Relaxed structures: amorphous Co62B26Si12

A learned potential made each cell by melting and quenching, and DFT then relaxed it at 0 K.

A cell of the glass, with its volume free (26 B, 62 Co and 12 Si atoms), relaxed in r2SCAN:
100
Lattice="9.8015 0 0 0 9.8015 0 0 0 9.8015" pbc="T T T"
Co 6.544 9.02 0.071
Si 2.383 5.569 0.305
Co 4.274 8.816 0.407
Co 8.709 6.101 0.457
Co 8.134 1.127 0.624
Si 5.58 1.477 0.701
B 2.23 0.135 0.905
Co 0.264 9.29 0.917
Co 1.321 3.719 0.984
Co 3.902 3.429 1.099
Co 6.634 3.695 1.068
Co 2.229 7.774 1.081
B 2.414 2.026 1.302
B 0.115 7.4 1.31
B 9.624 2.101 1.514
Co 4.309 6.43 1.478
B 5.854 7.801 1.63
Si 8.939 4.311 1.738
Co 7.988 8.23 1.903
Co 6.765 5.99 2.083
Co 0.957 5.85 2.223
Co 3.702 0.693 2.267
B 4.211 8.436 2.393
Co 6.027 9.708 2.405
Co 1.25 0.919 2.587
Si 7.56 2.205 2.64
Co 5.314 2.485 2.902
Si 2.925 4.908 2.88
Si 8.775 6.446 3.037
Co 0.755 8.264 2.996
Co 8.746 0.389 3.107
Co 5.166 4.674 3.078
Co 2.643 2.749 3.196
Co 0.216 3.062 3.255
Co 2.928 7.163 3.349
B 2.516 9.195 3.343
Co 7.652 4.274 3.606
Co 5.402 7.26 3.67
B 4.209 1.47 4.16
B 1.097 6.662 4.154
Si 7.142 8.726 4.235
B 6.504 5.735 4.276
Co 4.305 9.219 4.428
Co 6.429 1.147 4.472
B 0.397 1.522 4.484
B 0.477 9.575 4.513
Co 0.08 5.084 4.688
Co 2.359 0.917 4.835
B 5.949 3.411 4.803
Co 9.144 7.759 4.894
B 8.162 5.867 5.011
Co 8.523 2.678 5.09
Co 3.774 3.279 5.148
Co 2.447 5.633 5.209
B 3.891 7.246 5.185
Co 1.937 8.291 5.233
Co 4.846 5.434 5.364
Co 8.584 0.384 5.589
Co 1.221 3.114 5.608
Co 6.843 7.006 5.881
B 0.814 0.913 6.122
Co 7.188 4.52 6.099
Co 4.454 1.265 6.198
Co 6.191 9.398 6.252
B 5.335 3.674 6.484
B 8.085 8.453 6.501
Co 6.774 2.024 6.581
B 1.098 5.095 6.551
B 2.191 9.754 6.725
Co 9.127 6.24 6.796
B 3.851 6.478 6.791
Co 3.812 8.562 6.79
Si 9.202 3.875 7.005
Co 0.204 8.923 7.086
Co 1.835 6.966 7.266
Co 2.284 2.022 7.478
Co 2.965 4.645 7.452
Co 9.522 1.72 7.563
Co 5.485 5.386 7.616
B 3.485 0.459 7.833
Co 7.777 0.198 7.996
Si 5.66 7.918 7.959
Co 4.611 2.954 8.232
Co 5.439 0.586 8.273
Co 7.938 7.592 8.282
Si 7.653 5.218 8.379
B 0.94 3.182 8.576
Co 0.7 5.172 8.584
Co 6.965 2.488 8.767
Co 3.734 6.879 8.794
Co 2.08 9.094 8.766
B 9.662 0.113 8.859
Si 0.368 7.48 8.98
B 2.575 2.991 9.302
Co 8.919 3.506 9.447
Co 3.476 1.24 9.594
Si 4.847 4.912 9.619
B 8.43 8.88 9.722
Co 0.94 1.547 9.763
Co 6.306 6.624 9.761

A cell of the glass, with its volume free (26 B, 62 Co and 12 Si atoms), relaxed in r2SCAN:
100
Lattice="9.7826 0 0 0 9.7826 0 0 0 9.7826" pbc="T T T"
Si 2.401 3.683 0.12
B 8.733 4.387 0.171
Si 6.434 9.205 0.318
Co 9.243 6.391 0.474
Co 0.773 2.136 0.59
Co 3.297 1.689 0.713
Co 6.893 5.236 0.681
Co 4.259 5.039 0.819
Co 3.814 7.504 1.141
Co 5.705 1.32 1.23
Co 2.038 9.445 1.337
Si 9.491 8.598 1.362
Co 0.637 4.505 1.541
B 2.454 5.298 1.624
B 4.162 9.578 1.584
Co 8.378 2.896 1.73
Co 7.41 7.543 1.678
B 8.514 5.031 1.823
Si 5.558 3.472 1.923
Co 1.506 7.105 1.859
B 1.953 1.631 2.202
Co 7.611 0.261 2.285
Si 5.589 6.262 2.327
Co 0.014 0.823 2.542
Co 2.868 3.493 2.514
B 0.607 2.849 2.631
Co 5.536 8.881 2.927
Co 3.882 1.181 3.073
Co 9.217 6.301 3.138
B 1.8 0.185 3.239
Co 7.206 4.572 3.203
Co 3.17 8.437 3.239
Co 3.265 5.86 3.266
B 8.357 8.369 3.321
Co 6.577 2.041 3.578
B 1.419 6.513 3.773
Co 0.64 8.361 3.799
Co 4.939 4.177 4.049
Co 8.979 2.782 4.141
Co 1.129 4.466 4.146
Co 7.002 7.01 4.109
Co 1.626 1.947 4.204
B 5.323 0.578 4.336
Si 4.758 6.951 4.5
B 3.287 3.092 4.57
B 4.977 2.338 4.713
Co 7.152 9.329 4.817
Co 9.56 0.507 5.049
B 8.881 8.218 5.03
Si 8.236 5.302 5.063
Si 2.152 9.433 5.161
B 7.87 1.498 5.323
Co 2.642 7.256 5.296
Co 6.987 3.411 5.509
Co 4.645 8.934 5.521
Si 3.437 5.117 5.619
Co 0.39 6.353 5.55
Co 3.57 1.293 5.651
B 0.304 2.26 5.829
Co 6.005 5.504 5.916
B 6.098 7.588 5.946
Co 6.015 1.265 6.114
Co 2.06 3.272 6.211
Co 9.486 3.998 6.345
B 1.682 1.246 6.409
Co 4.627 3.39 6.493
Co 7.989 7.273 6.539
Co 0.441 8.549 6.662
B 1.252 4.956 6.934
Co 8.154 0.035 7.057
Co 4.324 6.938 7.165
B 4.565 0.362 7.28
Co 2.85 9.059 7.322
Co 7.975 2.284 7.391
Si 1.991 6.886 7.422
B 6.266 3.24 7.556
B 6.36 6.655 7.575
Co 6.086 8.787 7.592
Co 7.725 4.773 7.713
Co 0.4 1.73 7.871
Co 3.054 4.685 7.917
Co 3.219 1.85 7.954
Co 9.621 6.322 7.954
Co 5.423 4.973 8.321
B 9.624 9.635 8.43
Co 5.974 1.253 8.495
Co 0.554 4.17 8.734
B 7.636 6.398 8.881
B 3.956 6.286 9.037
Co 8.225 8.303 9.04
Si 1.835 0.48 9.053
B 3.043 7.882 9.051
Co 0.992 8.171 9.143
B 8.966 2.818 9.195
Si 4.696 3.023 9.262
Co 4.234 9.505 9.339
Co 6.985 3.116 9.517
Co 5.775 7.154 9.457
Co 2.065 6.044 9.626
Co 8.332 0.962 9.738

A cell of the glass, with its volume free (26 B, 62 Co and 12 Si atoms), relaxed in r2SCAN:
100
Lattice="9.7949 0 0 0 9.7949 0 0 0 9.7949" pbc="T T T"
Co 0.994 3.405 0.052
Co 2.407 6.98 0.294
B 1.148 1.353 0.434
Co 8.967 1.817 0.39
B 0.716 8.184 0.411
Co 2.415 9.524 0.369
Si 5.119 3.17 0.467
Co 5.612 0.894 0.636
Co 3.304 4.664 0.601
B 1.407 5.334 0.719
Co 8.47 7.979 0.684
Co 4.56 8.193 0.696
B 7.917 0.171 0.767
Co 3.075 2.042 0.793
Co 5.767 5.325 0.981
B 9.032 3.553 1.34
Co 9.361 5.649 1.279
Co 0.236 9.748 1.503
B 7.585 4.642 1.613
B 4.017 6.404 1.59
Co 7.1 2.639 1.729
Si 3.913 0.239 2.057
Co 6.539 8.882 2.124
B 5.537 7.175 2.185
Si 1.869 8.23 2.163
Co 0.647 2.321 2.337
B 0.742 4.372 2.268
Si 2.66 3.505 2.472
B 6.256 0.966 2.685
Co 4.776 2.338 2.682
Co 2.248 5.819 2.678
Co 7.369 6.442 2.703
Co 8.314 0.801 2.787
Co 9.436 7.85 2.903
Co 3.834 7.962 3.148
Co 6.315 4.089 3.307
Co 8.763 4.125 3.264
Co 4.84 5.773 3.39
Si 0.77 0.433 3.731
B 7.779 8.353 3.654
Co 2.715 1.693 3.929
Si 0.219 5.946 3.944
B 2.897 9.493 4.086
B 6.887 9.729 4.098
Co 4.875 0.287 4.175
Co 6.71 1.915 4.409
Co 3.808 4.006 4.388
Co 5.974 7.71 4.382
Co 1.577 7.944 4.43
Co 1.323 3.911 4.496
Co 9.202 2.258 4.745
B 4.691 2.232 4.789
B 7.62 3.582 4.901
Si 6.91 5.558 4.903
Si 3.061 6.292 4.867
Co 8.84 9.522 4.965
Co 8.444 7.182 5.268
B 1.334 2.046 5.482
Co 9.012 4.761 5.711
Co 3.882 8.469 5.689
Co 5.695 3.694 5.847
Co 1.933 0.169 5.871
B 7.769 1.055 6.071
Co 5 6.001 6.069
Co 3.21 2.319 6.233
Co 6.629 9.114 6.184
Co 1.133 6.03 6.28
B 2.144 7.783 6.332
Co 5.557 1.312 6.442
Co 3.055 4.65 6.529
B 6.704 7.062 6.476
Co 0.271 8.303 6.748
B 3.658 0.544 6.914
Co 9.733 1.161 6.865
Co 7.922 2.912 6.85
B 5.203 7.838 6.924
Co 0.941 3.363 7.022
B 8.447 9.463 7.025
B 9.084 6.333 7.062
Co 7.106 5.231 7.346
B 6.121 3.016 7.677
Co 3.425 6.865 7.666
Co 7.937 7.771 7.922
Co 2.081 1.149 8.213
Co 4.487 9.177 8.227
Co 7.405 0.968 8.338
Co 4.859 4.577 8.332
Co 9.249 4.658 8.277
Si 1.959 8.502 8.274
Co 4.626 1.87 8.431
B 9.26 2.494 8.375
Si 2.908 3.267 8.484
Co 1.868 5.259 8.492
Co 5.739 6.873 8.515
Co 0.178 6.85 8.882
Co 9.643 9.556 8.89
Co 7.279 3.514 9.272
Si 6.516 8.797 9.491
Si 7.655 5.952 9.551
B 4.228 6.269 9.556

A cell of the glass, with its volume free (26 B, 62 Co and 12 Si atoms), relaxed in r2SCAN:
100
Lattice="9.7879 0 0 0 9.7879 0 0 0 9.7879" pbc="T T T"
Co 9.471 2.645 0.112
Co 1.648 6.389 0.071
B 3.907 3.076 0.293
Co 7.075 1.134 0.405
Co 5.795 3.895 0.422
Co 1.902 3.718 0.593
Si 3.743 5.234 0.593
Si 9.752 5.001 0.832
B 7.729 3.367 0.905
B 7.182 7.196 1.175
Co 5.823 8.714 1.155
Co 2.273 0.06 1.297
Co 9.392 0.272 1.328
Co 4.715 1.42 1.267
Co 3.655 7.434 1.308
Co 9.216 7.308 1.473
B 7.791 8.808 1.577
Co 7.624 5.378 1.679
Si 1.147 1.996 1.858
B 8.381 1.995 1.899
Si 1.499 7.876 1.932
B 4.076 9.393 2.018
Co 3.816 3.667 2.263
Co 1.716 5.447 2.318
Co 5.359 5.612 2.293
Co 6.518 3.209 2.578
Co 9.185 3.653 2.564
Co 7.32 0.586 2.784
B 8.798 8.984 3.03
B 1.333 0.092 3.087
Co 3.073 1.352 3.135
Si 5.007 7.695 3.126
B 4.872 2.352 3.239
Co 7.319 7.48 3.186
Co 5.166 0.41 3.548
Co 9.631 1.344 3.679
Co 1.67 3.307 3.712
Co 9.38 6.047 3.656
Co 3.014 8.583 3.712
B 5.082 4.28 3.813
B 1.608 6.788 3.806
Si 7.432 4.949 3.865
Co 3.405 5.573 3.942
Si 7.695 2.342 4.2
Co 0.541 8.37 4.194
B 1.194 5.209 4.48
Co 5.706 6.15 4.696
Co 3.832 2.99 4.849
Co 8.096 9.319 4.862
Co 1.767 0.609 5.032
B 3.71 0.761 5.024
Co 9.281 3.805 5.037
B 6.565 0.644 5.054
Co 5.548 8.648 5.158
B 4.051 7.229 5.276
B 0.927 2.356 5.399
Co 6.208 3.761 5.462
Si 7.836 7.174 5.455
Co 2.161 6.816 5.718
B 1.383 8.734 6.004
Si 9.557 0.58 6.101
Co 1.793 4.164 6.08
Co 4.057 5.186 6.246
Co 5.128 1.185 6.336
Co 7.628 1.754 6.342
Co 9.757 5.914 6.302
B 6.397 5.588 6.366
Co 3.403 8.987 6.357
Co 2.77 2.06 6.78
B 4.519 3.233 6.797
Si 8.166 4.298 6.963
Co 5.281 7.205 7.02
Co 9.401 8.277 7.02
Co 7.066 9.138 7.061
Co 0.053 2.579 7.201
B 2.102 5.585 7.427
Co 1.438 0.314 7.642
Co 7.53 6.584 7.629
B 3.699 0.571 7.845
Si 1.748 7.673 7.784
Co 5.692 4.633 7.941
B 6.694 1.113 7.961
Co 3.155 3.963 8.286
Co 8.84 0.694 8.407
Co 0.588 4.606 8.353
Co 3.625 6.406 8.443
Co 5.053 2.292 8.538
B 6.299 7.949 8.53
B 1.428 2.686 8.589
Co 7.457 2.809 8.556
Co 5.35 9.704 8.746
Si 9.4 6.74 8.84
Co 3.083 8.877 9.071
Co 7.951 4.896 9.218
Co 2.85 1.573 9.322
B 4.715 7.889 9.334
Co 7.941 8.49 9.396
Co 0.64 8.691 9.484
B 0.908 0.952 9.563
Co 5.9 6.348 9.724
